Relaxed crystal structures

SrLaFeO4 (I4mm), relaxed in r2SCAN+U:
{"group": "I4mm", "cell": {"a": 3.885, "c": 12.609}, "sites": [["Fe", "2a", 0, 0, 0], ["La", "2a", 0, 0, 0.3526], ["Sr", "2a", 0, 0, 0.6362], ["O", "4b", 0, 0.5, -0.0114], ["O", "2a", 0, 0, 0.165], ["O", "2a", 0, 0, 0.8271]]}

Sr3Bi2Fe2O9 (Imm2), relaxed in r2SCAN+U:
{"group": "Imm2", "cell": {"a": 3.722, "b": 33.768, "c": 3.91}, "sites": [["Sr", "2b", 0, 0.5, 0], ["Sr", "4d", 0, 0.6138, 0.0005], ["Fe", "4d", 0, 0.0566, 0.0002], ["Bi", "4d", 0, 0.1982, 0.0649], ["O", "2a", 0, 0, 0.0001], ["O", "4d", 0, 0.0628, 0.5003], ["O", "4d", 0, 0.568, 0.5009], ["O", "4d", 0, 0.1395, 0.9857], ["O", "4d", 0, 0.6949, 0.881]]}

LuFe2O4 (P1), relaxed in r2SCAN+U:
{"group": "P1", "cell": {"a": 3.395, "b": 3.418, "c": 8.73, "alpha": 79.93, "beta": 79.24, "gamma": 60.63}, "sites": [["Lu", "1a", 0, 0, 0], ["Fe", "1a", 0.2109, 0.1854, 0.3574], ["Fe", "1a", 0.7928, 0.774, 0.6474], ["O", "1a", 0.122, 0.1039, 0.6426], ["O", "1a", 0.2921, 0.3017, 0.1211], ["O", "1a", 0.709, 0.6992, 0.8762], ["O", "1a", 0.8607, 0.8235, 0.414]]}

Ca7Fe2O10 (R-3m), relaxed in r2SCAN+U:
{"group": "R-3m", "cell": {"a": 3.4, "c": 75.722}, "sites": [["Ca", "3a", 0, 0, 0], ["Ca", "6c", 0, 0, 0.3698], ["Ca", "6c", 0, 0, 0.2603], ["Ca", "6c", 0, 0, 0.1096], ["Fe", "6c", 0, 0, 0.1838], ["O", "6c", 0, 0, 0.3151], ["O", "6c", 0, 0, 0.0548], ["O", "6c", 0, 0, 0.4246], ["O", "6c", 0, 0, 0.2076], ["O", "6c", 0, 0, 0.1546]]}

Ca4Hg3Fe2O10 (R-3m), relaxed in r2SCAN+U:
{"group": "R-3m", "cell": {"a": 3.514, "c": 81.715}, "sites": [["Hg", "3a", 0, 0, 0], ["Hg", "6c", 0, 0, 0.4102], ["Ca", "6c", 0, 0, 0.2949], ["Ca", "6c", 0, 0, 0.1152], ["Fe", "6c", 0, 0, 0.1817], ["O", "6c", 0, 0, 0.024], ["O", "6c", 0, 0, 0.3861], ["O", "6c", 0, 0, 0.4342], ["O", "6c", 0, 0, 0.2037], ["O", "6c", 0, 0, 0.1558]]}

Ca2Hg2FeO5 (R-3m), relaxed in r2SCAN+U:
{"group": "R-3m", "cell": {"a": 3.513, "c": 89.67}, "sites": [["Hg", "6c", 0, 0, 0.0144], ["Hg", "6c", 0, 0, 0.4181], ["Ca", "6c", 0, 0, 0.2835], ["Ca", "6c", 0, 0, 0.1198], ["Fe", "6c", 0, 0, 0.1804], ["O", "6c", 0, 0, 0.0367], ["O", "6c", 0, 0, 0.3962], ["O", "6c", 0, 0, 0.44], ["O", "6c", 0, 0, 0.2004], ["O", "6c", 0, 0, 0.1567]]}

Ca2Hg2FeO5 (R-3m), relaxed in PBEsol:
{"group": "R-3m", "cell": {"a": 3.507, "c": 88.238}, "sites": [["Hg", "6c", 0, 0, 0.0145], ["Hg", "6c", 0, 0, 0.4188], ["Ca", "6c", 0, 0, 0.2832], ["Ca", "6c", 0, 0, 0.1207], ["Fe", "6c", 0, 0, 0.1796], ["O", "6c", 0, 0, 0.0371], ["O", "6c", 0, 0, 0.3967], ["O", "6c", 0, 0, 0.4411], ["O", "6c", 0, 0, 0.1995], ["O", "6c", 0, 0, 0.1567]]}

Ca4Hg3Fe2O10 (R-3m), relaxed in PBEsol:
{"group": "R-3m", "cell": {"a": 3.512, "c": 80.276}, "sites": [["Hg", "3a", 0, 0, 0], ["Hg", "6c", 0, 0, 0.4109], ["Ca", "6c", 0, 0, 0.2946], ["Ca", "6c", 0, 0, 0.1163], ["Fe", "6c", 0, 0, 0.1808], ["O", "6c", 0, 0, 0.0244], ["O", "6c", 0, 0, 0.3865], ["O", "6c", 0, 0, 0.4353], ["O", "6c", 0, 0, 0.2028], ["O", "6c", 0, 0, 0.1557]]}

Sr2Hg2FeO5 (R-3m), relaxed in r2SCAN+U:
{"group": "R-3m", "cell": {"a": 3.717, "c": 91.061}, "sites": [["Hg", "6c", 0, 0, 0.0141], ["Hg", "6c", 0, 0, 0.4188], ["Sr", "6c", 0, 0, 0.2833], ["Sr", "6c", 0, 0, 0.1209], ["Fe", "6c", 0, 0, 0.1792], ["O", "6c", 0, 0, 0.036], ["O", "6c", 0, 0, 0.3972], ["O", "6c", 0, 0, 0.4403], ["O", "6c", 0, 0, 0.1988], ["O", "6c", 0, 0, 0.1571]]}

Ca2Hg2FeO5 (C2/m), relaxed in r2SCAN+U:
{"group": "C2/m", "cell": {"a": 6.068, "b": 3.515, "c": 29.485, "beta": 92.86}, "sites": [["Ca", "4i", 0.0856, 0, 0.1439], ["Ca", "4i", 0.2027, 0, 0.6429], ["Hg", "4i", 0.4078, 0, 0.9596], ["Hg", "4i", 0.4407, 0, 0.2505], ["Fe", "4i", 0.1547, 0, 0.4582], ["O", "4i", 0.1407, 0, 0.3972], ["O", "4i", 0.1718, 0, 0.5303], ["O", "4i", 0.2551, 0, 0.897], ["O", "4i", 0.4282, 0, 0.1838], ["O", "4i", 0.4538, 0, 0.3172]]}
